Relaxed structures from a DFT study of Cl on O's site in amorphous Ga-Zn oxide (Ga:Zn = 1:2)

They can include metastable forms and reference structures, such as a clean host or a free molecule. Learned potentials proposed many of the starting structures, and made any amorphous part.

A periodic cell (ClGa24O83Zn48, charge +1), relaxed in r2SCAN:
156
Lattice="12.5613 0 0 0 12.5613 0 0 0 12.5613" pbc="T T T"
O 4.7 2.647 0.123
Zn 0.443 3.975 0.064
Zn 10.779 8.948 0.053
Ga 7.005 10.985 0.213
O 5.42 11.909 0.272
O 2.336 12.145 0.435
O 6.509 9.239 0.498
Zn 6.351 3.618 0.559
O 2.99 9.428 0.635
O 7.478 1.807 0.747
O 11.355 10.852 0.703
Ga 8.928 6.306 0.878
O 0.661 7.659 0.938
O 10.487 7.251 1
O 9.095 4.408 1.216
Zn 4.737 9.015 1.27
Zn 3.28 2.67 1.392
O 8.251 11.573 1.422
Zn 0.766 11.594 1.524
Zn 4.018 11.957 1.606
Zn 10.841 3.705 1.702
O 12.389 4.974 1.78
Ga 10.006 11.385 1.881
Ga 11.975 6.774 1.967
Zn 1.752 8.823 1.996
O 4.66 7.306 2.055
O 6.39 4.528 2.214
Ga 7.911 0.842 2.274
Zn 6.26 6.471 2.261
O 9.922 0.654 2.367
O 8.117 6.795 2.445
O 0.423 0.759 2.464
Ga 8.087 4.21 2.83
O 4.335 10.423 2.843
O 3.648 0.912 2.863
O 2.185 3.111 2.963
O 6.423 0.009 3.051
O 1.175 10.545 3.078
Ga 11.382 1.184 3.345
Ga 1.919 1.28 3.427
O 7.903 2.431 3.44
Zn 0.482 4.166 3.418
O 10.385 10.398 3.374
O 11.402 3.022 3.521
O 12.058 7.305 3.698
Ga 5.894 10.921 3.722
Zn 3.9 7.22 3.765
O 2.158 8.073 3.799
O 7.059 9.588 4.104
Zn 2.837 10.013 4.146
Zn 5.088 0.842 4.221
O 9.145 4.881 4.188
Zn 12.124 10.943 4.163
Zn 3.091 4.159 4.303
Zn 8.701 6.773 4.315
O 4.361 5.498 4.5
Zn 8.868 10.263 4.572
O 1.396 5.137 4.757
O 11.455 0.198 4.895
Ga 0.994 6.938 4.869
O 6.817 6.728 4.968
Zn 10.342 3.683 5.103
Zn 11.241 8.404 5.132
O 1.649 1.072 5.207
O 4.564 8.522 5.206
Ga 7.587 2.553 5.263
O 5.115 11.614 5.27
O 9.324 8.417 5.409
Ga 6.382 8.46 5.376
O 8.306 11.827 5.515
O 6.171 1.464 5.725
Ga 5.706 5.475 5.7
O 12.217 9.944 5.8
Zn 9.728 0.389 6.019
O 9.223 2.312 5.985
O 6.796 4.059 6.14
O 3.471 3.448 6.151
O 2.632 10.233 6.239
O 12.115 7.009 6.268
O 2.203 7.203 6.423
Zn 12.553 0.755 6.468
Zn 6.675 12.027 6.536
Ga 2.506 1.952 6.582
Ga 3.455 8.516 6.656
O 11.241 4.127 6.776
Zn 2.87 5.327 6.808
Zn 5.165 2.57 6.924
Zn 3.958 11.592 6.85
O 9.13 6.283 7.139
O 6.976 8.534 7.124
Ga 0.907 10.278 7.058
Ga 10.942 5.888 7.183
Ga 8.764 8.12 7.198
O 3.748 0.9 7.391
O 4.799 5.784 7.366
O 10.879 0.936 7.564
Zn 7.943 4.827 7.607
O 1.062 2.057 7.686
O 0.6 11.898 7.9
Zn 0.724 7.09 7.975
Zn 10.136 2.701 8.054
Zn 0.268 3.779 8.056
O 1.547 5.214 8.226
O 5.462 11.61 8.155
O 4.24 8.583 8.286
O 1.045 9.021 8.418
Cl 8.54 11.743 8.389
Zn 5.965 7.606 8.569
O 5.447 3.07 8.713
O 8.545 3.483 8.76
O 11.567 6.381 8.847
O 9.455 8.75 8.766
Zn 11.274 12.161 8.787
Ga 5.103 4.838 8.976
Zn 1.5 0.723 9.113
Zn 4.701 0.643 9.236
O 6.751 5.785 9.239
O 11.553 3.291 9.431
Zn 5.429 10.235 9.509
Zn 2.837 8.878 9.621
Zn 7.123 2.67 9.708
Zn 12.5 9.53 9.909
Zn 10.25 7.425 10.005
Zn 2.12 5.532 10.075
O 6.451 8.702 10.102
Ga 9.101 10.079 10.084
O 10.885 10.829 10.073
O 3.05 1.24 10.221
O 3.845 4.741 10.287
Zn 11.328 4.957 10.328
O 6.297 1.039 10.362
O 3.66 10.477 10.354
Zn 8.11 0.29 10.475
O 2.079 7.431 10.554
O 0.162 0.646 10.707
Ga 7.872 5.377 10.725
O 9.643 5.762 10.836
Zn 11.316 1.998 10.854
O 9.485 1.427 10.969
Zn 3.573 2.999 11.048
O 11.759 8.175 11.084
O 7.809 11.065 11.091
O 0.479 5.415 11.312
O 0.919 10.438 11.297
O 7.344 3.771 11.414
O 9.117 8.796 11.479
Zn 11.971 11.637 11.578
Ga 0.683 7.255 11.711
Ga 7.287 8.323 11.675
Zn 1.786 1.038 11.819
Ga 2.644 10.609 11.86
O 7.49 6.547 12.206
Zn 5.867 1.109 12.267
Zn 8.971 2.741 12.286
O 1.995 2.861 12.449
O 11.239 3.059 12.502

A periodic cell (ClGa24O83Zn48, charge +1), relaxed in HSE06:
156
Lattice="12.5613 0 0 0 12.5613 0 0 0 12.5613" pbc="T T T"
O 4.706 2.648 0.123
Zn 0.438 3.975 0.059
Zn 10.778 8.941 0.053
Ga 7.013 10.99 0.214
O 5.435 11.917 0.283
O 2.335 12.14 0.431
Zn 6.359 3.61 0.548
O 6.512 9.251 0.497
O 2.988 9.438 0.645
O 7.489 1.811 0.748
O 11.353 10.864 0.701
Ga 8.913 6.323 0.921
O 0.649 7.656 0.936
O 10.476 7.255 1.025
O 9.094 4.433 1.236
Zn 4.737 9.008 1.265
Zn 3.284 2.672 1.394
O 8.266 11.587 1.405
Zn 0.771 11.598 1.532
Zn 4.019 11.948 1.605
Zn 10.84 3.727 1.698
O 12.39 4.982 1.776
Ga 10.011 11.396 1.879
Ga 11.973 6.777 1.972
O 4.646 7.301 2.047
Zn 1.752 8.808 1.995
O 6.397 4.521 2.202
Zn 6.237 6.449 2.237
Ga 7.914 0.839 2.269
O 9.926 0.658 2.372
O 0.433 0.763 2.473
O 8.083 6.829 2.459
Ga 8.08 4.193 2.83
O 4.338 10.422 2.85
O 3.652 0.914 2.858
O 2.198 3.109 2.971
O 1.17 10.539 3.076
O 6.445 12.55 3.056
Ga 11.39 1.19 3.338
Ga 1.93 1.284 3.43
O 7.883 2.426 3.44
Zn 0.495 4.159 3.398
O 10.378 10.412 3.371
O 11.407 3.024 3.512
O 12.068 7.31 3.697
Ga 5.892 10.911 3.729
Zn 3.908 7.22 3.769
O 2.165 8.07 3.8
O 7.05 9.584 4.127
Zn 2.826 10.01 4.145
Zn 5.109 0.833 4.209
O 9.129 4.878 4.182
Zn 12.118 10.939 4.166
Zn 3.087 4.173 4.316
Zn 8.67 6.767 4.322
O 4.388 5.488 4.474
Zn 8.863 10.254 4.575
O 1.395 5.142 4.74
O 11.465 0.206 4.883
Ga 0.998 6.936 4.863
O 6.82 6.732 5.029
Zn 10.34 3.684 5.091
Zn 11.243 8.399 5.14
O 1.663 1.074 5.205
O 4.566 8.513 5.219
Ga 7.583 2.554 5.263
O 5.12 11.617 5.27
O 9.327 8.412 5.419
Ga 6.378 8.463 5.402
O 8.316 11.811 5.541
O 6.171 1.471 5.723
Ga 5.697 5.47 5.707
O 12.23 9.939 5.801
Zn 9.734 0.396 5.998
O 9.224 2.311 5.958
O 6.791 4.058 6.136
O 3.461 3.45 6.153
O 2.636 10.229 6.249
O 12.115 6.997 6.258
O 2.203 7.199 6.417
Zn 12.557 0.751 6.465
Zn 6.676 12.033 6.535
Ga 2.508 1.949 6.582
Ga 3.45 8.511 6.658
O 11.236 4.136 6.767
Zn 2.868 5.327 6.831
Zn 3.969 11.599 6.85
Zn 5.163 2.584 6.916
O 9.132 6.288 7.149
O 6.981 8.543 7.141
Ga 0.913 10.273 7.06
Ga 10.938 5.89 7.18
Ga 8.762 8.121 7.2
O 3.753 0.909 7.385
O 4.791 5.762 7.369
O 10.875 0.929 7.553
Zn 7.943 4.827 7.604
O 1.064 2.057 7.678
O 0.593 11.89 7.896
Zn 10.142 2.697 8.047
Zn 0.263 3.778 8.043
Zn 0.718 7.09 7.958
O 1.541 5.216 8.236
O 5.461 11.614 8.164
O 4.234 8.564 8.285
O 1.048 9.018 8.416
Cl 8.55 11.725 8.392
Zn 5.973 7.616 8.587
O 5.447 3.071 8.711
O 8.537 3.461 8.726
Zn 11.257 12.127 8.748
O 11.571 6.387 8.834
O 9.449 8.752 8.766
Ga 5.102 4.833 8.981
Zn 1.475 0.739 9.12
Zn 4.705 0.663 9.232
O 6.738 5.784 9.254
O 11.554 3.293 9.425
Zn 5.418 10.239 9.521
Zn 2.842 8.864 9.624
Zn 7.122 2.686 9.709
Zn 12.507 9.521 9.915
Zn 10.254 7.43 9.992
Zn 2.123 5.542 10.08
O 6.444 8.706 10.121
Ga 9.103 10.075 10.086
O 10.885 10.819 10.062
O 3.045 1.248 10.217
O 3.842 4.739 10.284
Zn 11.329 4.965 10.309
O 6.31 1.045 10.361
O 3.654 10.46 10.371
Zn 8.113 0.279 10.46
O 2.08 7.431 10.577
O 0.165 0.655 10.721
Ga 7.867 5.395 10.736
O 9.633 5.766 10.784
Zn 11.315 2.005 10.85
O 9.49 1.417 10.954
Zn 3.569 3.004 11.061
O 11.76 8.168 11.086
O 7.814 11.059 11.093
O 0.474 5.413 11.311
O 0.916 10.441 11.295
O 7.364 3.782 11.413
O 9.116 8.802 11.483
Zn 11.962 11.633 11.56
Ga 0.677 7.246 11.715
Ga 7.293 8.334 11.683
Zn 1.794 1.039 11.817
Ga 2.634 10.602 11.865
O 7.506 6.56 12.216
Zn 5.872 1.111 12.261
Zn 8.977 2.727 12.271
O 1.997 2.861 12.459
O 11.226 3.064 12.502

A periodic cell (ClGa24O83Zn48, charge -1), relaxed in r2SCAN:
156
Lattice="12.5613 0 0 0 12.5613 0 0 0 12.5613" pbc="T T T"
Zn 0.359 3.917 0.054
O 4.632 2.626 0.2
Ga 6.829 11.123 0.334
O 2.099 12.149 0.397
Zn 6.31 3.526 0.495
O 6.54 9.32 0.505
O 7.421 1.737 0.626
Ga 9.04 6.209 0.587
O 11.35 10.843 0.694
O 5.27 12.013 0.706
O 3.062 9.695 0.928
O 9.139 4.338 1.035
O 10.486 7.302 0.988
O 0.733 7.596 0.958
Zn 3.153 2.695 1.332
O 8.271 11.632 1.323
Zn 4.839 9.139 1.448
Zn 0.615 11.568 1.563
Zn 10.791 3.59 1.735
Zn 3.684 11.731 1.708
O 12.301 4.942 1.762
Zn 6.273 6.426 1.945
Ga 11.959 6.757 1.943
Ga 9.982 11.369 1.865
O 4.715 7.359 1.996
O 6.379 4.506 2.102
Zn 1.706 8.825 2.05
Ga 7.976 0.919 2.186
O 8.162 6.524 2.276
O 9.923 0.636 2.366
O 0.326 0.703 2.545
Ga 8.14 4.403 2.675
O 3.499 0.848 2.758
O 2.137 3.086 2.974
O 1.168 10.53 3.111
O 4.405 10.5 3.125
O 8.004 2.559 3.221
O 6.652 0.093 3.255
Ga 11.309 1.145 3.45
Ga 1.836 1.272 3.436
Zn 0.441 4.142 3.391
O 10.383 10.429 3.375
O 11.397 2.976 3.561
Zn 5.102 1.171 3.674
Zn 3.959 7.146 3.708
O 12.122 7.33 3.66
O 2.218 8.023 3.786
Ga 6.003 11.059 3.913
O 9.345 4.926 4.022
O 7.163 9.631 4.005
Zn 8.688 6.744 4.208
Zn 2.852 9.931 4.225
Zn 12.115 10.933 4.216
Zn 3.092 4.121 4.329
O 4.454 5.388 4.301
O 1.393 5.106 4.701
Zn 8.953 10.204 4.657
Ga 1.025 6.898 4.834
O 11.358 0.141 4.987
Ga 7.5 2.608 5.007
O 6.864 6.856 4.954
Zn 10.244 3.632 5.118
O 1.605 1.001 5.21
O 5.809 1.938 5.195
Zn 11.287 8.324 5.151
O 4.568 8.399 5.2
O 9.381 8.308 5.32
Ga 6.382 8.588 5.317
Ga 5.762 5.502 5.548
O 5.606 11.195 5.684
O 9.097 2.177 5.769
O 7.081 4.254 5.806
O 12.331 9.83 5.772
Zn 9.567 0.352 6.226
O 3.356 3.422 6.183
O 8.677 11.249 6.228
O 12.092 6.879 6.251
O 2.722 10.178 6.274
O 2.179 7.137 6.388
Zn 12.453 0.761 6.484
Ga 2.48 1.869 6.569
Ga 3.488 8.39 6.67
O 11.122 4.023 6.848
Zn 2.846 5.261 6.845
Zn 5.13 2.455 6.88
Zn 4.14 11.515 6.854
O 4.766 5.782 7.148
O 9.075 6.243 7.124
Ga 8.776 8.076 7.096
O 7.043 8.758 7.075
Ga 0.982 10.222 7.056
Zn 6.958 11.204 7.124
Ga 10.865 5.816 7.178
O 3.841 0.873 7.308
Zn 7.838 4.699 7.518
O 10.79 0.993 7.697
O 1.014 2.013 7.657
O 0.592 11.862 7.818
Zn 0.704 7.019 7.931
Cl 7.62 0.885 8.112
Zn 0.231 3.734 8.083
O 5.961 3.44 8.237
Zn 10.086 2.751 8.325
O 1.505 5.178 8.253
O 4.227 8.35 8.3
O 1.165 8.927 8.381
O 5.383 11.411 8.403
Zn 6.08 7.868 8.63
O 9.53 8.67 8.656
Ga 5.174 4.978 8.799
O 11.525 6.309 8.838
Zn 11.306 12.162 8.801
O 8.645 3.888 9.033
Zn 1.392 0.655 9.074
Zn 4.573 0.463 9.228
O 6.736 5.996 9.193
O 11.602 3.273 9.557
Zn 7.092 2.657 9.7
Zn 3.01 8.785 9.704
Ga 9.231 10.175 9.773
Zn 0.06 9.361 9.859
O 11.145 10.659 9.894
O 3.889 4.562 10.03
Zn 10.269 7.422 9.96
Zn 2.181 5.431 10.103
Zn 5.61 10.572 10.144
O 2.892 1.105 10.153
O 6.526 8.873 10.176
Zn 8.428 12.394 10.225
O 5.545 1.661 10.374
Zn 11.346 4.975 10.376
Ga 7.961 5.307 10.508
O 2.174 7.345 10.619
O 3.693 10.378 10.555
O 0.058 0.528 10.651
O 9.349 1.421 10.773
Zn 11.237 1.887 10.903
Zn 3.936 2.795 10.879
O 9.694 5.829 11.036
O 11.777 8.073 11.072
O 6.839 11.77 11.17
O 0.511 5.379 11.326
O 7.319 3.814 11.373
O 9.13 9.077 11.407
O 0.92 10.158 11.405
Zn 12.038 11.461 11.517
Ga 0.729 7.212 11.725
Ga 7.386 8.404 11.691
Zn 1.711 1.08 11.762
Ga 2.583 10.59 11.955
O 7.511 6.603 12.087
Zn 5.79 0.958 12.162
Zn 8.878 2.69 12.184
O 1.903 2.845 12.423
Zn 10.76 8.957 12.528
O 11.229 2.884 12.559

A periodic cell (ClGa24O83Zn48, charge -1), relaxed in HSE06:
156
Lattice="12.5613 0 0 0 12.5613 0 0 0 12.5613" pbc="T T T"
Zn 0.367 3.922 0.055
O 4.634 2.624 0.204
Ga 6.836 11.121 0.341
O 2.1 12.143 0.394
Zn 6.311 3.52 0.49
O 6.548 9.321 0.501
O 7.424 1.733 0.635
Ga 9.033 6.212 0.599
O 11.345 10.851 0.691
O 5.277 12.003 0.714
O 3.063 9.698 0.93
O 9.138 4.346 1.041
O 10.484 7.295 0.993
O 0.729 7.594 0.956
Zn 3.149 2.696 1.329
O 8.277 11.632 1.325
Zn 4.839 9.131 1.432
Zn 0.617 11.572 1.565
Zn 10.796 3.606 1.727
Zn 3.69 11.731 1.712
O 12.305 4.95 1.764
Zn 6.269 6.416 1.921
Ga 11.961 6.759 1.944
Ga 9.986 11.377 1.862
O 4.716 7.358 1.993
Zn 1.713 8.815 2.05
O 6.383 4.506 2.093
Ga 7.977 0.914 2.192
O 8.156 6.529 2.276
O 9.924 0.638 2.368
O 0.332 0.702 2.555
Ga 8.135 4.397 2.669
O 3.498 0.847 2.766
O 2.143 3.081 2.981
O 1.163 10.526 3.107
O 4.402 10.499 3.133
O 7.988 2.557 3.222
O 6.658 0.074 3.254
Ga 11.312 1.148 3.442
Ga 1.841 1.273 3.439
Zn 0.447 4.135 3.381
O 10.379 10.443 3.373
O 11.397 2.975 3.555
Zn 5.119 1.158 3.664
Zn 3.971 7.153 3.709
O 12.131 7.331 3.656
O 2.224 8.023 3.787
Ga 5.996 11.05 3.921
O 9.319 4.918 4.025
O 7.152 9.627 4.027
Zn 8.671 6.74 4.207
Zn 2.84 9.936 4.224
Zn 12.11 10.934 4.219
Zn 3.085 4.131 4.336
O 4.452 5.391 4.309
O 1.388 5.111 4.689
Zn 8.948 10.199 4.657
Ga 1.03 6.897 4.827
O 11.364 0.154 4.978
Ga 7.493 2.622 5.007
O 6.856 6.848 4.965
Zn 10.239 3.625 5.11
O 1.611 1.007 5.209
O 5.803 1.958 5.178
Zn 11.293 8.321 5.151
O 4.573 8.4 5.213
O 9.386 8.305 5.322
Ga 6.383 8.575 5.329
Ga 5.753 5.499 5.556
O 5.6 11.223 5.683
O 9.085 2.18 5.76
O 7.064 4.253 5.827
O 12.334 9.832 5.773
Zn 9.573 0.359 6.218
O 3.342 3.424 6.184
O 12.095 6.874 6.243
O 8.671 11.263 6.217
O 2.72 10.175 6.279
O 2.18 7.137 6.381
Zn 12.456 0.758 6.484
Ga 2.476 1.871 6.568
Ga 3.481 8.392 6.669
O 11.121 4.031 6.84
Zn 5.12 2.463 6.863
Zn 2.848 5.265 6.857
Zn 4.14 11.52 6.861
O 9.086 6.248 7.121
Ga 8.781 8.076 7.093
O 7.048 8.737 7.077
Ga 0.982 10.219 7.057
Zn 6.954 11.239 7.113
O 4.768 5.77 7.159
Ga 10.87 5.818 7.174
O 3.832 0.881 7.306
Zn 7.842 4.721 7.524
O 10.791 0.986 7.692
O 1.015 2.018 7.651
O 0.597 11.86 7.814
Zn 0.704 7.019 7.918
Cl 7.628 0.892 8.114
Zn 0.226 3.738 8.077
O 5.933 3.425 8.246
Zn 10.086 2.749 8.325
O 1.507 5.181 8.261
O 4.221 8.339 8.295
O 1.16 8.926 8.377
O 5.381 11.423 8.411
Zn 6.077 7.867 8.632
O 9.533 8.666 8.648
Ga 5.177 4.97 8.807
O 11.528 6.311 8.828
Zn 11.316 12.148 8.786
O 8.637 3.884 9.028
Zn 1.379 0.674 9.076
Zn 4.57 0.48 9.223
O 6.737 5.984 9.196
O 11.597 3.278 9.55
Zn 7.08 2.661 9.693
Zn 3.027 8.776 9.713
Ga 9.237 10.167 9.766
Zn 0.07 9.358 9.867
O 11.149 10.651 9.887
O 3.897 4.57 10.043
Zn 10.274 7.422 9.954
Zn 2.191 5.441 10.107
Zn 5.614 10.57 10.146
O 2.887 1.116 10.15
O 6.511 8.86 10.185
Zn 8.419 12.395 10.228
O 5.548 1.653 10.385
Zn 11.352 4.983 10.367
Ga 7.967 5.298 10.506
O 2.179 7.348 10.637
O 3.696 10.368 10.57
O 0.055 0.53 10.651
O 9.361 1.411 10.779
Zn 11.242 1.898 10.907
Zn 3.947 2.794 10.883
O 9.689 5.83 11.017
O 11.785 8.065 11.073
O 6.838 11.763 11.182
O 0.512 5.381 11.327
O 7.326 3.813 11.372
O 9.129 9.068 11.399
O 0.924 10.162 11.407
Zn 12.034 11.455 11.505
Ga 0.731 7.207 11.729
Ga 7.389 8.404 11.689
Zn 1.713 1.075 11.758
Ga 2.581 10.586 11.96
O 7.521 6.606 12.088
Zn 5.792 0.952 12.173
Zn 8.869 2.675 12.177
O 1.898 2.835 12.434
Zn 10.755 8.946 12.522
O 11.238 2.894 12.56

A periodic cell (Ga24O84Zn48), relaxed in r2SCAN:
156
Lattice="12.5613 0 0 0 12.5613 0 0 0 12.5613" pbc="T T T"
Zn 0.376 3.986 0.019
O 4.73 2.667 0.061
Ga 6.971 11.004 0.373
O 2.255 12.166 0.44
Zn 6.473 3.537 0.453
O 5.398 11.942 0.472
O 7.582 1.74 0.641
O 6.557 9.234 0.679
O 11.412 10.89 0.721
O 0.648 7.711 0.929
O 3.069 9.673 0.902
Ga 8.905 6.34 0.96
O 10.415 7.362 1.08
O 9.126 4.486 1.241
Zn 3.294 2.723 1.33
O 8.341 11.625 1.402
Zn 4.804 9.07 1.477
Zn 0.698 11.62 1.551
Zn 10.798 3.665 1.682
O 12.333 4.981 1.715
Zn 3.872 11.775 1.661
Ga 11.954 6.8 1.939
Ga 10.075 11.395 1.916
O 4.559 7.29 2.007
O 6.342 4.401 2.117
Zn 6.067 6.292 2.134
Zn 1.712 8.851 2.056
Ga 8.036 0.896 2.247
O 9.994 0.665 2.419
O 0.434 0.809 2.479
O 7.946 6.588 2.527
O 3.651 0.982 2.638
Ga 8.073 4.342 2.805
O 2.228 3.153 2.944
O 1.201 10.589 3.106
O 4.422 10.572 3.143
O 6.611 0.047 3.187
O 7.96 2.508 3.338
Zn 0.512 4.191 3.343
Ga 11.436 1.214 3.428
Ga 1.965 1.323 3.393
O 10.459 10.428 3.411
O 11.415 3.059 3.514
Zn 5.183 1.232 3.719
O 12.095 7.312 3.669
Zn 3.901 7.17 3.777
O 2.184 8.089 3.821
O 7.164 9.542 3.986
Ga 6.061 11.028 3.961
Zn 2.834 10.023 4.231
Zn 12.182 10.996 4.24
Zn 3.157 4.179 4.332
O 9.096 4.899 4.256
O 4.565 5.425 4.343
Zn 8.592 6.788 4.397
Zn 8.936 10.19 4.588
O 1.45 5.157 4.668
Ga 1.015 6.935 4.856
O 11.488 0.233 4.98
O 1.768 0.946 5.137
Zn 10.3 3.659 5.091
Zn 11.309 8.417 5.133
Ga 7.533 2.636 5.157
O 4.585 8.314 5.237
O 5.924 1.764 5.326
O 6.91 6.946 5.375
O 9.408 8.367 5.408
Ga 6.343 8.769 5.49
Ga 5.743 5.592 5.715
O 12.393 9.889 5.786
O 5.722 10.844 5.777
O 9.145 2.249 5.9
O 8.551 11.473 5.935
Zn 9.689 0.363 6.074
O 6.845 4.145 6.112
O 3.37 3.411 6.161
O 12.136 6.97 6.238
O 2.787 10.201 6.274
O 2.193 7.143 6.424
Ga 2.542 1.795 6.554
Zn 12.499 0.625 6.65
Ga 3.476 8.43 6.666
Zn 5.141 2.596 6.835
O 11.232 4.096 6.764
Zn 2.835 5.253 6.862
Zn 4.317 11.497 6.925
Ga 1.052 10.28 7.074
Ga 10.962 5.872 7.159
O 9.165 6.295 7.192
Ga 8.786 8.123 7.171
O 7.082 8.86 7.249
O 3.9 0.825 7.315
O 4.735 5.735 7.316
Zn 7.207 11.15 7.317
O 10.79 0.94 7.646
Zn 7.94 4.86 7.583
O 1.09 2 7.657
O 0.812 11.892 7.856
Zn 10.145 2.75 8.025
Zn 0.311 3.721 8.034
Zn 0.745 7.101 7.955
O 1.53 5.194 8.277
O 4.219 8.439 8.299
O 1.099 9.012 8.447
O 5.57 11.542 8.486
O 5.473 3.104 8.622
Zn 6.015 7.776 8.63
O 8.563 3.511 8.733
O 11.609 6.383 8.811
O 9.48 8.731 8.753
O 8.549 11.509 8.839
Ga 5.122 4.875 8.928
Zn 1.457 0.646 9.144
Zn 10.35 12.397 9.073
Zn 4.692 0.654 9.218
O 6.76 5.83 9.225
O 11.579 3.301 9.426
Zn 7.121 2.701 9.642
Zn 2.928 8.879 9.661
Zn 12.444 9.61 9.826
Zn 10.292 7.443 9.931
Ga 9.03 10.103 9.993
Zn 2.146 5.568 10.102
Zn 5.632 10.448 10.098
O 10.856 10.839 10.122
O 3.051 1.258 10.195
Zn 7.901 0.143 10.301
O 3.874 4.755 10.254
Zn 11.345 4.988 10.277
O 6.379 8.639 10.274
O 6.252 1.139 10.383
O 3.721 10.422 10.535
O 2.146 7.445 10.641
O 9.548 1.152 10.671
Ga 7.905 5.424 10.71
O 0.239 0.657 10.785
Zn 11.38 1.96 10.783
O 9.668 5.817 10.775
Zn 3.603 3.008 10.985
O 11.743 8.203 11.05
O 7.377 11.022 11.133
O 0.453 5.455 11.311
O 0.918 10.329 11.324
O 7.495 3.755 11.358
O 9.071 8.966 11.508
Zn 12.013 11.621 11.534
Ga 0.672 7.313 11.69
Zn 1.838 1.089 11.846
Ga 7.306 8.365 11.792
Ga 2.6 10.594 11.939
Zn 9.054 2.541 12.07
O 7.529 6.563 12.237
Zn 5.822 1.062 12.279
O 1.981 2.936 12.418
O 11.1 2.981 12.447
Zn 10.763 9.002 12.559
